Relaxed structures: I41/amd HfSiO4(101) on P-4m2 HgCdTe2(100) [zincblende (110)]

2 cells of HfSiO4(101) on 2 of HgCdTe2(100), with [010] along [001]; the film is strained by +4.0% and +0.0% in the plane and −1.6% along its normal. The learned potential PET-MAD placed the film on the substrate, for up to three pairs of terminations. DFT then relaxed up to 6 Å on each side of the interface, with the rest of the substrate held and the rest of the film rigid, and the same atoms of each slab alone.

The interface (10 Cd, 20 Hf, 10 Hg, 80 O, 20 Si and 20 Te atoms), relaxed in r2SCAN+rVV10:
160
Lattice="0 6.5552 0 -9.2178 0 0 0 0 57.6" pbc="T T F"
Te -6.916 4.779 7.065
Te -2.307 4.779 7.065
Hg -4.61 6.106 7.864
Hg -0.001 6.106 7.864
Cd -6.911 3.359 9.506
Cd -2.302 3.359 9.506
Te -9.216 1.704 9.607
Te -4.607 1.704 9.607
Hg -4.609 0 11.888
Hg 0 0 11.888
Te -6.913 4.909 11.888
Te -2.304 4.909 11.888
Te -4.609 1.646 14.192
Te 0 1.646 14.192
Cd -6.913 3.278 14.192
Cd -2.304 3.278 14.192
Hg -4.609 0 16.497
Hg 0 0 16.497
Te -6.913 4.909 16.497
Te -2.304 4.909 16.497
Te -4.609 1.646 18.801
Te 0 1.646 18.801
Cd -6.913 3.278 18.801
Cd -2.304 3.278 18.801
Hg -4.609 0 21.106
Hg 0 0 21.106
Te -6.913 4.909 21.106
Te -2.304 4.909 21.106
Te -4.609 1.646 23.41
Te 0 1.646 23.41
Cd -6.913 3.278 23.41
Cd -2.304 3.278 23.41
Hg -4.293 5.979 25.019
Te -6.835 4.998 25.668
Hg -0.191 6.519 25.833
Te -2.201 4.564 26.005
Cd -6.505 2.63 27.189
Te -4.233 1.121 27.548
Te -9.215 2.348 27.453
Cd -3.319 3.299 28.925
O -4.855 4.5 30.199
Hf -4.635 0.021 30.35
Hf -9.154 3.153 30.321
O -0.351 5.137 30.308
O -0.288 1.208 30.522
O -4.83 2.007 30.54
O -2.069 3.191 30.666
O -6.628 6.505 30.675
O -7.219 3.279 31.043
Si -5.564 3.314 31.105
Si -0.963 6.422 31.071
O -2.656 6.457 31.068
Si -1.978 3.203 32.278
Si -6.6 6.523 32.276
O -0.332 3.234 32.413
O -4.939 6.475 32.435
O -5.409 3.377 32.731
O -0.812 6.401 32.727
O -7.348 1.196 33.04
O -2.744 1.993 33.048
O -2.764 4.41 33.039
O -7.387 5.322 33.048
Hf -7.62 3.255 33.393
Hf -2.993 6.48 33.371
Hf -4.075 3.226 34.418
Hf -8.703 6.507 34.402
O -4.363 1.166 34.737
O -8.976 2.012 34.741
O -8.954 4.439 34.752
O -4.343 5.287 34.764
O -6.334 3.227 35.015
O -1.721 6.508 35.015
O -2.157 3.247 35.523
Si -0.518 3.229 35.514
O -6.766 6.525 35.523
Si -5.127 6.506 35.514
Si -6.123 3.232 36.621
O -4.484 3.209 36.613
O -9.093 6.486 36.613
Si -1.514 6.509 36.621
O -0.299 3.23 37.117
O -4.908 6.507 37.117
O -2.262 1.171 37.411
O -6.861 2.023 37.427
O -6.871 4.448 37.411
O -2.252 5.3 37.427
Hf -2.587 3.232 37.703
Hf -7.196 6.509 37.703
Hf -8.227 3.228 38.771
Hf -3.618 6.506 38.771
O -8.566 1.161 39.043
O -3.958 4.438 39.043
O -3.938 2.012 39.066
O -8.547 5.29 39.066
O -1.296 3.236 39.357
O -5.905 6.513 39.357
O -6.329 3.247 39.862
Si -4.691 3.229 39.853
O -1.72 6.525 39.862
Si -0.082 6.506 39.853
O -8.656 3.209 40.952
Si -1.077 3.232 40.961
Si -5.686 6.509 40.961
O -4.048 6.486 40.952
O -4.471 3.23 41.457
O -9.08 6.507 41.457
O -6.434 1.171 41.75
O -1.815 2.023 41.766
O -1.825 4.448 41.75
O -6.424 5.3 41.766
Hf -6.759 3.232 42.042
Hf -2.15 6.509 42.042
Hf -3.182 3.228 43.11
Hf -7.79 6.506 43.11
O -3.521 1.161 43.383
O -8.11 2.012 43.406
O -8.13 4.438 43.383
O -3.501 5.29 43.406
O -5.468 3.236 43.697
O -0.859 6.513 43.697
Si -8.863 3.229 44.193
O -1.284 3.247 44.202
O -5.892 6.525 44.202
Si -4.254 6.506 44.193
Si -5.249 3.232 45.3
O -3.611 3.209 45.291
O -8.22 6.486 45.291
Si -0.64 6.509 45.3
O -8.644 3.23 45.796
O -4.035 6.507 45.796
O -1.403 1.173 46.06
O -6.023 2.019 46.061
O -6.012 4.45 46.06
O -1.414 5.297 46.061
Hf -1.667 3.234 46.413
Hf -6.276 6.511 46.413
Hf -7.394 3.232 47.435
Hf -2.785 6.51 47.435
O -7.603 1.166 47.74
O -2.986 2.018 47.746
O -2.994 4.444 47.74
O -7.595 5.295 47.746
O -0.361 3.235 48.139
O -4.97 6.513 48.139
O -5.405 3.228 48.359
O -0.796 6.506 48.359
Si -3.724 3.23 48.531
Si -8.333 6.507 48.531
O -7.708 3.23 49.737
O -3.099 6.507 49.737
Si -0.181 3.23 49.809
Si -4.79 6.508 49.809
O -3.668 3.23 50.112
O -8.277 6.507 50.112
Hf -5.705 3.229 50.352
Hf -1.096 6.507 50.352
O -5.415 1.255 50.526
O -0.806 1.925 50.52
O -0.806 4.533 50.526
O -5.415 5.203 50.52

The strained slab of I41/amd HfSiO4(101) alone (20 Hf, 80 O and 20 Si atoms), relaxed in r2SCAN+rVV10:
120
Lattice="0 6.5552 0 -9.2178 0 0 0 0 33.6" pbc="T T F"
O -0.337 1.246 6.673
O -4.947 1.917 6.672
O -4.946 4.523 6.673
O -0.338 5.195 6.672
Hf -0.04 3.22 6.854
Hf -4.649 6.498 6.854
O -2.076 3.22 7.105
O -6.685 6.497 7.105
Si -5.566 3.22 7.4
Si -0.957 6.497 7.401
O -7.257 3.221 7.477
O -2.648 6.498 7.477
Si -2.018 3.221 8.685
Si -6.627 6.499 8.685
O -0.337 3.221 8.847
O -4.946 6.499 8.847
O -5.373 3.219 9.062
O -0.764 6.497 9.062
O -7.359 1.158 9.472
O -2.745 2.006 9.476
O -2.75 4.435 9.472
O -7.354 5.284 9.476
Hf -7.574 3.22 9.777
Hf -2.965 6.498 9.777
Hf -4.077 3.218 10.802
Hf -8.686 6.496 10.802
O -4.337 1.154 11.143
O -8.956 2.003 11.148
O -8.946 4.431 11.143
O -4.347 5.28 11.148
O -6.304 3.22 11.403
O -1.695 6.497 11.403
O -2.143 3.24 11.918
Si -0.505 3.221 11.909
O -6.752 6.517 11.918
Si -5.114 6.498 11.909
Si -6.109 3.224 13.017
O -4.47 3.201 13.008
O -9.079 6.479 13.008
Si -1.5 6.502 13.017
O -0.285 3.222 13.512
O -4.894 6.499 13.512
O -2.248 1.163 13.806
O -6.847 2.015 13.822
O -6.857 4.441 13.806
O -2.238 5.293 13.822
Hf -2.573 3.224 14.098
Hf -7.182 6.502 14.098
Hf -8.213 3.221 15.166
Hf -3.604 6.498 15.166
O -8.553 1.153 15.439
O -3.944 4.43 15.439
O -3.924 2.005 15.461
O -8.533 5.282 15.461
O -1.282 3.228 15.753
O -5.891 6.505 15.753
Si -4.677 3.221 16.248
Si -0.068 6.498 16.248
O -6.315 3.24 16.258
O -1.706 6.517 16.258
O -8.643 3.201 17.347
O -4.034 6.479 17.347
Si -1.063 3.224 17.356
Si -5.672 6.502 17.356
O -4.458 3.222 17.852
O -9.066 6.499 17.852
O -6.42 1.163 18.145
O -1.812 4.441 18.145
O -1.801 2.015 18.161
O -6.41 5.293 18.161
Hf -6.745 3.224 18.438
Hf -2.136 6.502 18.438
Hf -3.168 3.221 19.505
Hf -7.777 6.498 19.505
O -3.507 1.153 19.778
O -8.096 2.005 19.801
O -8.116 4.43 19.778
O -3.487 5.282 19.801
O -5.454 3.228 20.092
O -0.845 6.505 20.092
Si -8.849 3.221 20.588
O -1.27 3.24 20.597
O -5.878 6.517 20.597
Si -4.24 6.498 20.588
Si -5.235 3.224 21.695
O -3.597 3.201 21.687
O -8.206 6.479 21.687
Si -0.626 6.502 21.695
O -8.63 3.222 22.191
O -4.021 6.499 22.191
O -1.389 1.165 22.455
O -6.009 2.011 22.457
O -5.998 4.442 22.455
O -1.4 5.289 22.457
Hf -1.653 3.226 22.808
Hf -6.262 6.503 22.808
Hf -7.38 3.224 23.83
Hf -2.771 6.502 23.83
O -7.589 1.158 24.135
O -2.972 2.01 24.141
O -2.98 4.436 24.135
O -7.581 5.287 24.141
O -0.347 3.227 24.534
O -4.956 6.505 24.534
O -5.391 3.22 24.754
O -0.782 6.498 24.754
Si -3.711 3.222 24.926
Si -8.319 6.499 24.926
O -7.694 3.222 26.132
O -3.085 6.5 26.132
Si -0.168 3.222 26.204
Si -4.777 6.5 26.204
O -3.654 3.222 26.507
O -8.263 6.5 26.507
Hf -5.691 3.222 26.747
Hf -1.083 6.499 26.747
O -5.402 1.247 26.921
O -0.792 1.917 26.915
O -0.793 4.525 26.921
O -5.401 5.195 26.915

The interface (10 Cd, 20 Hf, 10 Hg, 80 O, 20 Si and 20 Te atoms), relaxed in r2SCAN+rVV10:
160
Lattice="0 6.5552 0 -9.2178 0 0 0 0 57.6" pbc="T T F"
Te -9.214 1.51 6.896
Te -4.606 1.51 6.896
Cd -6.91 2.846 7.717
Cd -2.301 2.846 7.717
Hg -9.215 0.12 9.32
Hg -4.606 0.12 9.32
Te -6.912 4.975 9.488
Te -2.304 4.975 9.488
Te -4.609 1.646 11.742
Te 0 1.646 11.742
Cd -6.913 3.278 11.742
Cd -2.304 3.278 11.742
Hg -4.609 0 14.046
Hg 0 0 14.046
Te -6.913 4.909 14.046
Te -2.304 4.909 14.046
Te -4.609 1.646 16.351
Te 0 1.646 16.351
Cd -6.913 3.278 16.351
Cd -2.304 3.278 16.351
Hg -4.609 0 18.655
Hg 0 0 18.655
Te -6.913 4.909 18.655
Te -2.304 4.909 18.655
Te -4.609 1.646 20.959
Te 0 1.646 20.959
Cd -6.913 3.278 20.959
Cd -2.304 3.278 20.959
Hg -4.609 0 23.264
Hg 0 0 23.264
Te -6.913 4.909 23.264
Te -2.304 4.909 23.264
Te -0.024 1.746 25.472
Te -4.57 1.616 25.637
Cd -6.861 3.257 25.596
Cd -2.362 3.383 25.623
Hg -0.009 6.178 27.188
Hg -4.421 6.097 27.587
Te -6.876 4.853 27.937
Te -2.148 4.663 28.07
O -4.156 0.253 30.352
O -8.739 0.915 30.424
O -8.758 3.517 30.502
O -4.148 4.223 30.483
Hf -3.823 2.253 30.613
Hf -8.404 5.484 30.57
O -5.853 2.227 30.877
O -1.236 5.525 30.893
Si -0.144 2.196 31.189
Si -4.754 5.542 31.196
O -1.837 2.201 31.26
O -6.43 5.537 31.316
Si -5.797 2.236 32.461
Si -1.152 5.504 32.473
O -4.114 2.217 32.606
O -8.704 5.505 32.619
O -9.159 2.195 32.846
O -4.506 5.565 32.834
O -1.902 4.286 33.248
O -1.894 0.159 33.268
O -6.527 1.03 33.257
O -6.511 3.456 33.251
Hf -2.133 2.223 33.557
Hf -6.759 5.521 33.553
Hf -7.855 2.236 34.581
Hf -3.236 5.513 34.578
O -8.125 0.175 34.929
O -3.503 1.023 34.919
O -3.521 3.449 34.915
O -8.118 4.298 34.921
O -0.864 2.236 35.182
O -5.472 5.512 35.179
O -5.92 2.214 35.695
Si -4.282 2.232 35.686
Si -8.891 5.51 35.686
O -1.312 5.491 35.695
Si -0.668 2.229 36.794
O -8.248 2.252 36.785
Si -5.277 5.507 36.794
O -3.639 5.53 36.785
O -4.063 2.232 37.289
O -8.672 5.509 37.289
O -6.016 0.161 37.599
O -1.417 1.013 37.583
O -1.407 3.438 37.599
O -6.026 4.29 37.583
Hf -6.35 2.229 37.875
Hf -1.741 5.507 37.875
Hf -2.773 2.233 38.943
Hf -7.382 5.51 38.943
O -3.093 0.171 39.239
O -7.721 1.023 39.216
O -7.702 3.449 39.239
O -3.112 4.301 39.216
O -5.06 2.225 39.53
O -0.451 5.503 39.53
Si -8.454 2.232 40.025
O -0.875 2.214 40.035
O -5.484 5.491 40.035
Si -3.845 5.51 40.025
Si -4.84 2.229 41.133
O -3.202 2.252 41.124
O -7.811 5.53 41.124
Si -0.232 5.507 41.133
O -8.235 2.232 41.629
O -3.626 5.509 41.629
O -0.97 0.161 41.938
O -5.589 1.013 41.923
O -5.579 3.438 41.938
O -0.98 4.29 41.923
Hf -1.304 2.229 42.215
Hf -5.913 5.507 42.215
Hf -6.945 2.233 43.283
Hf -2.336 5.51 43.283
O -7.265 0.171 43.578
O -2.675 1.023 43.555
O -2.656 3.449 43.578
O -7.284 4.301 43.555
O -0.014 2.225 43.869
O -4.623 5.503 43.869
O -5.047 2.214 44.374
Si -3.409 2.232 44.365
Si -8.018 5.51 44.365
O -0.438 5.491 44.374
Si -9.013 2.229 45.473
O -7.374 2.252 45.464
Si -4.404 5.507 45.473
O -2.765 5.53 45.464
O -3.189 2.232 45.968
O -7.798 5.509 45.968
O -5.178 0.165 46.234
O -0.557 1.011 46.232
O -0.569 3.442 46.234
O -5.166 4.289 46.232
Hf -5.43 2.228 46.585
Hf -0.821 5.505 46.585
Hf -1.939 2.229 47.607
Hf -6.548 5.507 47.607
O -2.14 0.166 47.918
O -6.758 1.017 47.913
O -6.749 3.444 47.918
O -2.149 4.295 47.913
O -4.124 2.226 48.311
O -8.733 5.504 48.311
O -9.168 2.233 48.531
O -4.559 5.511 48.531
Si -7.488 2.232 48.704
Si -2.879 5.509 48.704
O -2.253 2.232 49.91
O -6.862 5.509 49.91
Si -3.945 2.231 49.981
Si -8.554 5.509 49.981
O -7.432 2.231 50.284
O -2.823 5.509 50.284
Hf -0.251 2.232 50.524
Hf -4.86 5.509 50.524
O -9.178 0.258 50.692
O -4.57 0.929 50.698
O -4.569 3.536 50.692
O -9.179 4.206 50.698
